Relaxed point defects in AlZr6N4 (Cmcm)

Each is one defect in a periodic cell, named by the atoms that it adds and removes. Nearby atoms may have rearranged, and its site needn't be the most stable one. Unless it was free, the lattice is the bulk crystal's, which may come from another functional.

One interstitial H atom (Al6HN24Zr36), relaxed in r2SCAN with the lattice free:
67
Lattice="0 0 -17.3285 4.9817 -5.5114 17.3285 -4.9817 -5.5114 17.3285" pbc="T T T"
N -0.019 -1.001 -10.715
Zr -0.023 -3.034 -7.236
Zr -1.687 -3.951 -4.342
Zr 1.64 -3.951 -4.342
Al -0.024 -1.789 -4.342
N -1.683 -4.487 -2.055
N 1.64 -4.485 -2.056
Zr -0.023 -3.034 -1.449
Zr -1.678 -5.496 -0.01
Zr 1.64 -5.5 -0.012
Zr 4.958 -5.496 -0.01
N -3.342 -3.969 0.61
N -0.025 -3.969 0.626
N 3.305 -3.969 0.626
Zr -1.679 -2.457 1.434
Zr 1.64 -2.463 1.415
N -0.019 -1.001 2.031
Zr -3.342 -5.066 2.55
Zr -0.015 -5.076 2.559
Zr 3.295 -5.076 2.559
H -3.342 -6.043 4.322
Al -1.679 -3.705 4.322
Al 1.64 -3.689 4.322
Zr -0.055 -1.548 4.322
Zr -3.342 -5.066 6.095
Zr -0.015 -5.076 6.085
Zr 3.295 -5.076 6.085
N -1.683 -6.513 6.613
N 1.64 -6.515 6.61
Zr -1.679 -2.457 7.211
Zr 1.64 -2.463 7.23
N -3.342 -3.969 8.035
N -0.025 -3.969 8.018
N 3.305 -3.969 8.018
Zr -1.678 -5.496 8.655
Zr 1.64 -5.5 8.657
Zr 4.958 -5.496 8.655
N -3.342 -7.023 9.287
N -0.021 -7.026 9.29
N 3.301 -7.026 9.29
Zr -1.679 -8.545 10.093
Zr 1.64 -8.546 10.089
N -1.683 -4.487 10.7
N 1.64 -4.485 10.7
Zr -3.342 -5.926 11.229
Zr -0.02 -5.921 11.225
Zr 3.3 -5.921 11.225
Zr -0.015 -9.463 12.986
Al -1.677 -7.301 12.986
Al 1.64 -7.293 12.986
Zr -3.342 -5.926 14.744
Zr -0.02 -5.921 14.748
Zr 3.3 -5.921 14.748
N -0.019 -9.998 15.273
Zr -1.679 -8.545 15.88
Zr 1.64 -8.546 15.884
N -3.342 -7.023 16.686
N -0.021 -7.026 16.683
N 3.301 -7.026 16.683
Zr -0.022 -7.968 18.762
N -1.683 -6.513 19.359
N 1.64 -6.515 19.363
Al -0.022 -9.217 21.651
Zr -1.647 -7.059 21.651
Zr 1.64 -7.059 21.651
Zr -0.022 -7.968 24.539
N -0.019 -9.998 28.028

O in place of one N atom (Al10N39OZr60), relaxed in r2SCAN:
110
Lattice="-8.2929 -5.5147 0 0 -11.0293 0 0 -22.0586 17.3175" pbc="T T T"
Zr -3.318 -11.032 0.002
Zr 0 -11.034 0.004
Zr -4.975 -5.517 0.002
N -6.635 -15.013 0.642
N -4.976 -9.502 0.641
N -1.658 -9.499 0.642
N -3.317 -3.987 0.641
N 0 -3.988 0.638
Zr -4.975 -13.498 1.417
Zr -1.659 -13.499 1.421
Zr -6.634 -7.985 1.421
Zr -3.318 -7.983 1.417
Zr 0 -7.979 1.42
N -6.634 -12.05 2.049
N -1.658 -6.536 2.049
N -3.316 -12.053 2.056
N 0 -12.054 2.057
N -4.977 -6.538 2.056
Zr -6.635 -16.126 2.561
Zr -3.316 -16.127 2.56
Zr -4.976 -10.612 2.56
Zr -1.657 -10.611 2.561
Zr 0 -5.094 2.56
Al -6.633 -20.271 4.331
Zr -4.976 -18.101 4.332
Al -1.66 -14.756 4.331
Al -4.979 -14.747 4.325
Zr -6.634 -12.577 4.337
Zr -3.317 -12.586 4.332
Zr 0 -12.591 4.328
Al -3.314 -9.233 4.325
Al 0 -9.224 4.332
Zr -1.659 -7.062 4.337
Zr -4.969 -21.645 6.083
Zr -6.641 -16.125 6.071
Zr -3.324 -16.131 6.083
Zr 0 -16.125 6.1
Zr -1.652 -10.611 6.071
N -6.638 -23.069 6.635
N -4.976 -17.56 6.612
N -1.655 -17.554 6.635
N -3.317 -12.045 6.612
N 0 -12.043 6.607
Zr 0 -19.065 7.095
Zr -6.631 -19.009 7.23
Zr -3.301 -19.025 7.228
Zr -4.992 -13.511 7.228
Zr -1.662 -13.495 7.23
N -4.982 -20.528 8.026
N -1.647 -20.517 8.037
N -6.646 -15.003 8.037
N -3.311 -15.013 8.026
N 0 -15.019 8.025
Zr -3.311 -22.059 8.647
Zr 0 -22.025 8.645
Zr -4.982 -16.544 8.647
Zr -6.592 -22.016 8.664
Zr -1.701 -16.502 8.664
O 0 -18.073 9.248
N -4.978 -23.59 9.295
N -1.656 -23.583 9.297
N -6.637 -18.068 9.297
N -3.315 -18.076 9.295
Zr -3.327 -25.093 10.094
Zr -4.966 -19.578 10.094
Zr 0 -14.079 10.081
Zr -6.605 -25.107 10.159
Zr -1.688 -19.593 10.159
N -4.984 -26.558 10.703
N -6.631 -21.033 10.707
N -3.309 -21.043 10.703
N 0 -21.039 10.702
N -1.661 -15.518 10.707
Zr -6.638 -27.999 11.228
Zr -4.979 -22.472 11.229
Zr -1.655 -22.484 11.228
Zr -3.314 -16.957 11.229
Zr 0 -16.948 11.269
Zr -6.635 -31.529 12.979
Al -4.968 -29.365 12.989
Zr -4.974 -26.028 12.994
Zr -1.658 -26.014 12.979
Al -6.629 -23.864 12.977
Al -3.324 -23.85 12.989
Al 0 -23.848 12.995
Zr -3.319 -20.514 12.994
Zr 0 -20.507 12.987
Al -1.664 -18.349 12.977
Zr 0 -27.998 14.744
Zr -6.636 -27.996 14.759
Zr -3.315 -27.996 14.759
Zr -4.978 -22.481 14.759
Zr -1.657 -22.481 14.759
N -6.637 -32.069 15.257
N -3.319 -32.071 15.269
N -4.974 -26.556 15.269
N -1.656 -26.555 15.257
N 0 -21.041 15.269
Zr -4.978 -30.623 15.899
Zr -1.658 -30.624 15.9
Zr -6.635 -25.109 15.9
Zr -3.315 -25.109 15.899
Zr 0 -25.109 15.893
N -4.976 -34.621 16.676
N -6.634 -29.106 16.678
N -3.316 -29.107 16.676
N 0 -29.107 16.675
N -1.659 -23.591 16.678
Zr -6.636 -33.09 17.313
Zr -1.657 -27.575 17.313

One Zr vacancy (Al10N40Zr59), relaxed in r2SCAN:
109
Lattice="-8.2929 -5.5147 0 0 -11.0293 0 0 -22.0586 17.3175" pbc="T T T"
Zr -6.622 -11.029 0
Zr -3.232 -11.029 0
Zr -5.061 -5.515 0
Zr -1.671 -5.515 0
N -4.964 -9.515 0.635
N -3.329 -4 0.635
N -6.551 -14.933 0.679
N -1.742 -9.419 0.679
N 0 -3.98 0.651
Zr -4.952 -13.461 1.407
Zr -1.62 -13.462 1.374
Zr 0 -7.987 1.38
Zr -6.673 -7.947 1.374
Zr -3.341 -7.946 1.407
N -6.623 -12.053 2.059
N 0 -12.118 2.131
N -3.274 -12.043 2.053
N -5.019 -6.528 2.053
N -1.67 -6.538 2.059
Zr -6.706 -16.118 2.471
Zr -3.339 -16.114 2.544
Zr -4.954 -10.599 2.544
Zr -1.587 -10.604 2.471
Zr 0 -5.099 2.545
Al -6.632 -20.284 4.322
Zr -4.99 -18.096 4.317
Al -5.001 -14.761 4.298
Al -1.661 -14.769 4.322
Zr -6.63 -12.567 4.323
Zr -3.303 -12.581 4.317
Al -3.292 -9.247 4.298
Al 0 -9.235 4.307
Zr -1.663 -7.052 4.323
Zr 0 -12.604 4.368
Zr -4.965 -21.635 6.088
Zr -6.638 -16.119 6.09
Zr -3.328 -16.12 6.088
Zr 0 -16.122 6.099
Zr -1.655 -10.605 6.09
N -6.629 -23.073 6.602
N -4.979 -17.564 6.601
N -1.664 -17.559 6.602
N -3.314 -12.05 6.601
N 0 -12.049 6.615
Zr -6.631 -19.011 7.244
Zr -3.317 -19.006 7.236
Zr 0 -19.006 7.233
Zr -4.976 -13.491 7.236
Zr -1.662 -13.496 7.244
N -4.974 -20.527 8.016
N -1.658 -20.527 8.013
N -6.635 -15.012 8.013
N -3.319 -15.012 8.016
N 0 -15.016 8.022
Zr -6.63 -22.059 8.659
Zr -3.316 -22.059 8.659
Zr -4.977 -16.544 8.659
Zr -1.663 -16.544 8.659
Zr 0 -11.029 8.659
N -4.974 -23.59 9.301
N -1.658 -23.59 9.305
N -6.635 -18.075 9.305
N -3.319 -18.075 9.301
N 0 -18.071 9.295
Zr -6.631 -25.106 10.073
Zr -3.317 -25.111 10.082
Zr -4.976 -19.596 10.082
Zr -1.662 -19.592 10.073
Zr 0 -14.082 10.084
N -4.979 -26.553 10.717
N -6.629 -21.044 10.715
N -3.314 -21.038 10.717
N 0 -21.039 10.703
N -1.664 -15.529 10.715
Zr -6.638 -27.998 11.227
Zr -4.965 -22.483 11.23
Zr -1.655 -22.483 11.227
Zr -3.328 -16.968 11.23
Zr 0 -16.966 11.219
Zr 0 -20.483 12.949
Zr -6.63 -31.55 12.994
Al -5.001 -29.356 13.019
Zr -4.99 -26.021 13.001
Zr -1.663 -26.035 12.994
Al 0 -23.853 13.011
Al -6.632 -23.833 12.996
Al -3.292 -23.841 13.019
Zr -3.303 -20.507 13.001
Al -1.661 -18.319 12.996
Zr -6.706 -27.999 14.847
Zr -3.339 -28.003 14.774
Zr 0 -27.989 14.773
Zr -4.954 -22.489 14.774
Zr -1.587 -22.484 14.847
N 0 -20.97 15.186
N -6.623 -32.064 15.259
N -3.274 -32.074 15.264
N -5.019 -26.56 15.264
N -1.67 -26.55 15.259
Zr -4.952 -30.656 15.911
Zr -1.62 -30.655 15.944
Zr -6.673 -25.14 15.944
Zr -3.341 -25.142 15.911
Zr 0 -25.101 15.938
N -6.551 -29.184 16.638
N -1.742 -23.669 16.638
N -4.964 -34.602 16.682
N -3.329 -29.088 16.682
N 0 -29.108 16.667

One Al vacancy (Al9N40Zr60), relaxed in r2SCAN:
109
Lattice="-8.2929 -5.5147 0 0 -11.0293 0 0 -22.0586 17.3175" pbc="T T T"
Zr -6.626 -11.023 0.011
Zr -3.297 -11.018 0.036
Zr 0 -11.018 0.045
Zr -4.996 -5.503 0.036
Zr -1.667 -5.508 0.011
N -6.629 -15.008 0.651
N -4.976 -9.504 0.663
N -1.663 -9.493 0.651
N -3.317 -3.99 0.663
N 0 -3.989 0.659
Zr 0 -7.967 1.315
Zr -4.969 -13.505 1.419
Zr -3.324 -7.991 1.419
Zr -1.653 -13.482 1.459
Zr -6.639 -7.967 1.459
N -6.643 -12.09 2.064
N -3.284 -12.011 2.076
N 0 -12.011 2.098
N -1.65 -6.576 2.064
N -5.009 -6.496 2.076
Zr -3.286 -16.164 2.577
Zr -5.007 -10.65 2.577
Zr 0 -5.13 2.574
Zr -6.685 -16.05 2.663
Zr -1.608 -10.535 2.663
Al -6.63 -20.28 4.329
Zr -5.018 -18.072 4.329
Al -1.663 -14.765 4.329
Al -4.889 -14.747 4.329
Zr -6.751 -12.777 4.329
Zr -3.275 -12.557 4.329
Zr 0 -12.639 4.329
Al -3.404 -9.232 4.329
Zr -1.542 -7.262 4.329
Zr -6.685 -16.05 5.996
Zr -1.608 -10.535 5.996
Zr -5.007 -21.679 6.082
Zr -3.286 -16.164 6.082
Zr 0 -16.16 6.085
N -6.643 -23.12 6.595
N -1.65 -17.605 6.595
N -5.009 -17.526 6.582
N -3.284 -12.011 6.582
N 0 -12.011 6.56
Zr -6.639 -18.996 7.2
Zr -3.324 -19.02 7.24
Zr -4.969 -13.505 7.24
Zr -1.653 -13.482 7.2
Zr 0 -18.997 7.344
N -4.976 -20.533 7.996
N -1.663 -20.523 8.008
N -6.629 -15.008 8.008
N -3.317 -15.019 7.996
N 0 -15.018 8
Zr -6.626 -22.052 8.648
Zr -3.297 -22.047 8.623
Zr -4.996 -16.533 8.623
Zr -1.667 -16.538 8.648
Zr 0 -11.018 8.614
N -4.97 -23.581 9.295
N -1.652 -23.576 9.271
N -6.641 -18.062 9.271
N -3.323 -18.067 9.295
N 0 -18.064 9.324
Zr -6.628 -25.109 10.095
Zr -3.318 -25.104 10.065
Zr -4.975 -19.589 10.065
Zr -1.665 -19.595 10.095
Zr 0 -14.07 10.056
N -4.975 -26.557 10.698
N -6.633 -21.031 10.704
N -3.318 -21.042 10.698
N 0 -21.048 10.695
N -1.66 -15.516 10.704
Zr -6.635 -27.998 11.214
Zr -4.97 -22.478 11.209
Zr -1.658 -22.484 11.214
Zr -3.323 -16.964 11.209
Zr 0 -16.951 11.219
Zr -6.623 -31.532 12.988
Al -4.971 -29.362 12.988
Zr -4.984 -26.02 12.988
Zr -1.67 -26.018 12.988
Al 0 -23.855 12.988
Al -6.634 -23.841 12.988
Al -3.322 -23.848 12.988
Zr -3.309 -20.505 12.988
Zr 0 -20.508 12.988
Al -1.659 -18.327 12.988
Zr -6.635 -27.998 14.762
Zr -3.323 -27.993 14.767
Zr 0 -27.981 14.758
Zr -4.97 -22.478 14.767
Zr -1.658 -22.484 14.762
N -6.633 -32.06 15.272
N -3.318 -32.071 15.278
N -4.975 -26.557 15.278
N -1.66 -26.546 15.272
N 0 -21.048 15.281
Zr -4.975 -30.618 15.911
Zr -1.665 -30.624 15.881
Zr -6.628 -25.109 15.881
Zr -3.318 -25.104 15.911
Zr 0 -25.099 15.92
N -4.97 -34.611 16.682
N -6.641 -29.091 16.705
N -3.323 -29.096 16.682
N 0 -29.093 16.652
N -1.652 -23.576 16.705

One N vacancy (Al10N39Zr60), relaxed in r2SCAN:
109
Lattice="-8.2929 -5.5147 0 0 -11.0293 0 0 -22.0586 17.3175" pbc="T T T"
Zr -3.318 -11.029 0.005
Zr 0 -11.03 0.005
Zr -4.975 -5.515 0.005
N -6.634 -15.011 0.642
N -4.977 -9.497 0.642
N -1.659 -9.496 0.642
N -3.316 -3.982 0.642
N 0 -3.987 0.638
Zr -4.974 -13.493 1.416
Zr -1.658 -13.496 1.422
Zr -6.635 -7.982 1.422
Zr -3.319 -7.979 1.416
Zr 0 -7.976 1.419
N 0 -12.05 2.056
N -6.633 -12.047 2.052
N -3.313 -12.047 2.058
N -4.98 -6.533 2.058
N -1.66 -6.532 2.052
Zr -6.637 -16.118 2.564
Zr -3.318 -16.12 2.562
Zr -4.975 -10.606 2.562
Zr -1.656 -10.603 2.564
Zr 0 -5.092 2.562
Al -6.643 -20.27 4.338
Zr -4.976 -18.1 4.331
Al -1.65 -14.755 4.338
Al -4.981 -14.745 4.327
Zr -6.631 -12.572 4.332
Zr -3.317 -12.585 4.331
Zr 0 -12.581 4.325
Al -3.312 -9.231 4.327
Al 0 -9.221 4.344
Zr -1.662 -7.057 4.332
Zr -4.967 -21.634 6.086
Zr -6.638 -16.119 6.083
Zr -3.326 -16.119 6.086
Zr 0 -16.139 6.12
Zr -1.655 -10.605 6.083
N -6.622 -23.07 6.61
N -4.975 -17.565 6.604
N -1.671 -17.555 6.61
N -3.318 -12.051 6.604
N 0 -12.049 6.598
Zr -6.641 -19.01 7.242
Zr -3.291 -19.003 7.246
Zr 0 -19.044 7.154
Zr -5.002 -13.489 7.246
Zr -1.652 -13.495 7.242
N -4.971 -20.524 8.016
N -1.656 -20.532 8.031
N -6.637 -15.017 8.031
N -3.322 -15.009 8.016
N 0 -14.971 7.998
Zr -3.324 -22.065 8.647
Zr -4.969 -16.55 8.647
Zr -6.612 -22.021 8.654
Zr 0 -22.027 8.657
Zr -1.681 -16.506 8.654
N -4.941 -23.594 9.299
N -1.652 -23.583 9.302
N -6.641 -18.068 9.302
N -3.352 -18.079 9.299
Zr -6.584 -25.131 10.117
Zr -3.322 -25.106 10.08
Zr -4.971 -19.591 10.08
Zr -1.709 -19.617 10.117
Zr 0 -14.102 10.068
N -4.978 -26.572 10.716
N -3.315 -21.058 10.716
N 0 -21.052 10.708
N -6.625 -21.024 10.714
N -1.668 -15.509 10.714
Zr -6.636 -28.008 11.227
Zr -4.997 -22.488 11.211
Zr -1.657 -22.494 11.227
Zr -3.296 -16.973 11.211
Zr 0 -16.953 11.249
Zr -6.633 -31.53 12.98
Al -4.961 -29.362 12.988
Zr -4.966 -26.038 12.993
Zr -1.66 -26.015 12.98
Al -6.626 -23.874 12.981
Al 0 -23.851 13.003
Al -3.332 -23.847 12.988
Zr -3.327 -20.524 12.993
Zr 0 -20.514 12.981
Al -1.666 -18.359 12.981
Zr 0 -27.996 14.738
Zr -6.635 -27.997 14.758
Zr -3.315 -27.997 14.762
Zr -4.978 -22.482 14.762
Zr -1.658 -22.482 14.758
N -6.637 -32.071 15.259
N -3.32 -32.07 15.27
N -4.973 -26.556 15.27
N -1.656 -26.557 15.259
N 0 -21.038 15.266
Zr -4.979 -30.624 15.901
Zr -1.659 -30.625 15.901
Zr -6.634 -25.11 15.901
Zr -3.314 -25.11 15.901
Zr 0 -25.108 15.886
N -4.977 -34.621 16.673
N -6.634 -29.102 16.68
N -3.316 -29.106 16.673
N 0 -29.103 16.675
N -1.659 -23.587 16.68
Zr -6.636 -33.086 17.314
Zr -1.657 -27.572 17.314
